Relaxed structures: I4/mmm Na4OI2(001) on P21/c Ba3P14(010)

6 cells of Na4OI2(001) on 2 of Ba3P14(010), with [1-10] along [100]; the film is strained by +2.4% and +0.4% in the plane and −0.6% along its normal. The learned potential PET-MAD placed the film on the substrate, for up to three pairs of terminations. DFT then relaxed up to 6 Å on each side of the interface, with the rest of the substrate held and the rest of the film rigid, and the same atoms of each slab alone.

The interface (18 Ba, 36 I, 72 Na, 18 O and 84 P atoms), relaxed in r2SCAN+rVV10:
228
Lattice="6.5364 0 0 -0.1574 19.9707 0 0 0 56" pbc="T T F"
P 4.263 3.497 6.571
P 4.184 13.482 6.571
P 5.754 2.147 7.456
P 5.675 12.132 7.456
P 4.533 0.358 7.803
P 4.455 10.344 7.803
P 2.745 3.337 8.062
P 2.666 13.323 8.062
Ba 4.973 5.82 8.582
Ba 4.895 15.806 8.582
P 2.938 1.266 8.898
P 2.86 11.251 8.898
P 5.939 3.013 9.495
P 5.86 12.998 9.495
P 3.857 2.959 10.071
P 3.779 12.944 10.071
Ba 6.534 0.029 10.308
Ba 6.456 10.014 10.308
P 2.52 6.875 10.354
P 2.441 16.861 10.354
P 0.498 6.824 11.06
P 0.42 16.809 11.06
P 3.567 8.584 11.35
P 3.488 18.57 11.35
Ba 1.342 3.729 12.229
P 3.822 6.453 12.152
Ba 1.263 13.714 12.229
P 3.743 16.438 12.152
P 2.104 9.506 12.632
P 2.025 19.491 12.632
P 0.879 7.731 13.036
P 0.8 17.717 13.036
P 5.725 1.393 13.171
P 5.646 11.378 13.171
P 2.417 6.385 13.804
P 2.339 16.37 13.804
P 4.187 2.739 13.939
P 4.108 12.724 13.939
P 5.412 4.513 14.344
P 5.333 14.499 14.344
P 0.589 1.471 14.812
Ba 4.557 8.749 14.776
P 0.51 11.456 14.812
Ba 4.478 18.734 14.776
P 0.321 3.589 15.633
P 0.243 13.575 15.633
P 3.825 1.83 15.909
P 3.746 11.816 15.909
P 5.85 1.869 16.628
P 5.771 11.854 16.628
Ba 3.229 4.993 16.736
Ba 3.15 14.978 16.736
P 0.608 8.117 16.844
P 0.529 18.102 16.844
P 2.633 8.155 17.563
P 2.554 18.14 17.563
P 6.137 6.396 17.839
P 6.058 16.381 17.839
Ba 1.901 1.236 18.696
P 5.869 8.515 18.66
Ba 1.822 11.222 18.696
P 5.79 18.5 18.66
P 1.046 5.472 19.129
P 0.967 15.457 19.129
P 2.271 7.247 19.533
P 2.192 17.232 19.533
P 4.04 3.6 19.668
P 3.962 13.585 19.668
P 0.733 8.593 20.301
P 0.654 18.578 20.301
P 5.579 2.254 20.436
P 5.5 12.239 20.436
P 4.333 0.471 20.773
P 4.284 10.478 20.9
P 2.613 3.511 21.292
Ba 5.172 6.212 21.317
P 2.553 13.535 21.309
Ba 5.028 16.198 21.274
P 2.873 1.367 22.072
P 2.793 11.422 22.145
P 5.915 3.141 22.449
P 5.872 13.086 22.462
P 3.875 3.059 23.116
P 2.976 7.891 23.074
P 3.834 13.123 23.139
Ba 6.331 19.934 23.082
Ba -0.014 9.725 23.296
P 2.462 17.106 23.267
P 1.253 6.675 23.517
P 0.407 16.983 23.927
P 3.365 18.849 24.382
P 4.396 7.411 24.77
P 3.223 9.326 24.838
Ba 1.346 14.155 25.032
Ba 1.447 3.74 25.11
P 3.647 16.801 25.239
P 1.818 19.779 25.548
P 1.321 6.85 25.698
P 0.594 17.978 25.904
P 3.35 6.095 26.094
P 1.508 8.986 26.09
P 2.133 16.695 26.739
I 1.404 12.501 28.383
I 4.676 2.336 28.678
I 4.721 9.063 28.997
I 1.285 5.45 29.087
Na 4.564 5.714 29.077
Na 1.452 8.97 29.079
I 4.775 15.536 29.056
Na 4.662 12.31 29.163
Na 1.401 15.674 29.25
Na 4.499 18.928 29.155
Na 1.412 2.231 29.277
I 1.222 19.083 29.34
Na 6.281 7.322 31.346
Na 3.015 4.013 31.407
Na 6.272 3.993 31.399
O 4.636 5.665 31.385
Na 3.021 7.325 31.392
O 1.4 9.003 31.371
Na 3.053 10.611 31.399
Na 6.266 10.609 31.395
O 4.646 12.301 31.401
Na 3.039 14.002 31.418
Na 6.264 13.987 31.421
Na 6.211 17.305 31.427
O 4.542 18.975 31.43
Na 3.062 0.662 31.464
Na 6.312 0.664 31.465
O 1.411 2.341 31.467
O 1.371 15.609 31.457
Na 2.945 17.319 31.451
Na 1.432 2.329 33.67
Na 4.674 5.657 33.67
Na 1.38 8.986 33.67
Na 4.622 12.314 33.67
Na 1.327 15.643 33.67
Na 4.569 18.971 33.67
I 4.701 2.329 33.805
I 1.407 5.658 33.805
I 4.649 8.986 33.805
I 1.354 12.315 33.805
I 4.596 15.643 33.805
I 1.302 18.971 33.805
I 1.433 2.33 36.874
I 4.675 5.659 36.874
I 1.381 8.987 36.874
I 4.622 12.315 36.874
I 1.328 15.644 36.874
I 4.57 18.972 36.874
Na 4.7 2.329 37.01
Na 1.406 5.658 37.01
Na 4.648 8.986 37.01
Na 1.353 12.315 37.01
Na 4.596 15.643 37.01
Na 1.301 18.971 37.01
Na 3.079 0.666 39.255
Na 6.347 0.664 39.255
O 4.701 2.329 39.255
Na 3.053 3.993 39.255
Na 6.321 3.994 39.255
O 1.407 5.657 39.255
Na 3.027 7.323 39.255
Na 6.295 7.321 39.255
O 4.649 8.986 39.255
Na 3.001 10.649 39.255
Na 6.269 10.651 39.255
O 1.354 12.314 39.255
Na 2.974 13.979 39.255
Na 6.242 13.978 39.255
O 4.596 15.643 39.255
Na 2.948 17.306 39.255
Na 6.216 17.308 39.255
O 1.302 18.971 39.255
Na 4.701 2.329 41.5
Na 1.406 5.657 41.5
Na 4.648 8.986 41.5
Na 1.354 12.314 41.5
Na 4.596 15.643 41.5
Na 1.301 18.971 41.5
I 1.433 2.329 41.635
I 4.675 5.658 41.635
I 1.381 8.986 41.635
I 4.623 12.315 41.635
I 1.328 15.643 41.635
I 4.57 18.971 41.635
I 4.701 2.33 44.705
I 1.407 5.659 44.705
I 4.649 8.987 44.705
I 1.354 12.315 44.705
I 4.596 15.644 44.705
I 1.302 18.972 44.705
Na 1.432 2.329 44.84
Na 4.674 5.658 44.84
Na 1.38 8.986 44.84
Na 4.622 12.315 44.84
Na 1.327 15.643 44.84
Na 4.569 18.971 44.84
Na 3.076 0.66 47.076
Na 6.354 0.669 47.078
O 1.437 2.33 47.075
Na 3.059 3.998 47.078
Na 6.318 3.988 47.076
O 4.679 5.659 47.075
Na 3.024 7.316 47.076
Na 6.301 7.326 47.078
O 1.385 8.987 47.075
Na 6.266 10.645 47.076
Na 3.007 10.655 47.078
O 4.627 12.316 47.075
Na 2.971 13.973 47.076
Na 6.249 13.983 47.078
O 1.332 15.644 47.075
Na 2.954 17.311 47.078
Na 6.213 17.302 47.076
O 4.574 18.973 47.075
Na 1.435 2.325 49.297
Na 4.677 5.654 49.297
Na 1.383 8.982 49.297
Na 4.625 12.311 49.297
Na 1.33 15.639 49.297
Na 4.572 18.967 49.297
I 4.703 2.329 49.474
I 1.408 5.657 49.474
I 4.65 8.986 49.474
I 1.356 12.314 49.474
I 4.598 15.643 49.474
I 1.303 18.971 49.474

The strained slab of I4/mmm Na4OI2(001) alone (36 I, 72 Na and 18 O atoms), relaxed in r2SCAN+rVV10:
126
Lattice="6.5364 0 0 -0.1574 19.9707 0 0 0 33.6" pbc="T T F"
I 4.696 2.349 6.58
I 1.402 5.678 6.58
I 4.644 9.006 6.58
I 1.349 12.335 6.58
I 4.591 15.663 6.58
I 1.297 18.991 6.58
Na 1.427 2.348 6.755
Na 4.669 5.677 6.755
Na 1.375 9.005 6.755
Na 4.617 12.333 6.755
Na 1.322 15.662 6.755
Na 4.564 18.99 6.755
Na 3.072 0.685 8.979
Na 6.343 0.688 8.979
O 1.428 2.352 8.98
Na 3.049 4.016 8.979
Na 6.314 4.013 8.979
O 4.67 5.68 8.98
Na 3.02 7.342 8.979
Na 6.29 7.345 8.979
O 1.375 9.009 8.98
Na 2.996 10.673 8.979
Na 6.262 10.67 8.979
O 4.617 12.337 8.98
Na 2.967 13.999 8.979
Na 6.238 14.002 8.979
O 1.323 15.665 8.98
Na 2.944 17.33 8.979
Na 6.209 17.327 8.979
O 4.565 18.994 8.98
Na 1.426 2.35 11.216
Na 4.668 5.679 11.216
Na 1.374 9.007 11.216
Na 4.616 12.335 11.216
Na 1.321 15.664 11.216
Na 4.563 18.992 11.216
I 4.695 2.35 11.351
I 1.401 5.679 11.351
I 4.642 9.007 11.351
I 1.348 12.336 11.351
I 4.59 15.664 11.351
I 1.296 18.993 11.351
I 1.427 2.351 14.42
I 4.669 5.68 14.42
I 1.374 9.008 14.42
I 4.616 12.337 14.42
I 1.322 15.665 14.42
I 4.564 18.994 14.42
Na 4.694 2.35 14.556
Na 1.4 5.679 14.556
Na 4.642 9.007 14.556
Na 1.347 12.336 14.556
Na 4.589 15.664 14.556
Na 1.295 18.993 14.556
Na 3.073 0.687 16.801
Na 6.341 0.685 16.8
O 4.695 2.35 16.801
Na 3.047 4.014 16.8
Na 6.315 4.016 16.801
O 1.4 5.679 16.801
Na 3.02 7.344 16.801
Na 6.289 7.342 16.8
O 4.642 9.007 16.801
Na 2.994 10.671 16.8
Na 6.262 10.672 16.801
O 1.348 12.336 16.801
Na 2.968 14.001 16.801
Na 6.236 13.999 16.8
O 4.59 15.664 16.801
Na 2.942 17.328 16.8
Na 6.21 17.329 16.801
O 1.295 18.993 16.801
Na 4.694 2.35 19.046
Na 1.4 5.679 19.046
Na 4.642 9.007 19.046
Na 1.347 12.335 19.046
Na 4.589 15.664 19.046
Na 1.295 18.992 19.046
I 1.427 2.35 19.181
I 4.669 5.679 19.181
I 1.374 9.007 19.181
I 4.616 12.336 19.181
I 1.322 15.664 19.181
I 4.564 18.993 19.181
I 4.695 2.351 22.251
I 1.4 5.68 22.251
I 4.642 9.008 22.251
I 1.348 12.337 22.251
I 4.59 15.665 22.251
I 1.296 18.994 22.251
Na 1.426 2.35 22.386
Na 4.668 5.679 22.386
Na 1.373 9.007 22.386
Na 4.615 12.336 22.386
Na 1.321 15.664 22.386
Na 4.563 18.993 22.386
Na 3.07 0.681 24.622
Na 6.347 0.691 24.624
O 1.431 2.352 24.62
Na 3.053 4.019 24.624
Na 6.312 4.009 24.622
O 4.673 5.68 24.62
Na 3.017 7.338 24.622
Na 6.295 7.347 24.624
O 1.378 9.008 24.62
Na 3 10.676 24.624
Na 6.259 10.666 24.622
O 4.62 12.337 24.62
Na 2.965 13.995 24.622
Na 6.242 14.004 24.624
O 1.326 15.665 24.62
Na 2.948 17.333 24.624
Na 6.207 17.323 24.622
O 4.568 18.994 24.62
Na 1.429 2.346 26.843
Na 4.671 5.675 26.843
Na 1.376 9.003 26.843
Na 4.618 12.332 26.843
Na 1.324 15.66 26.843
Na 4.566 18.989 26.843
I 4.696 2.35 27.02
I 1.402 5.679 27.02
I 4.644 9.007 27.02
I 1.349 12.336 27.02
I 4.591 15.664 27.02
I 1.297 18.992 27.02
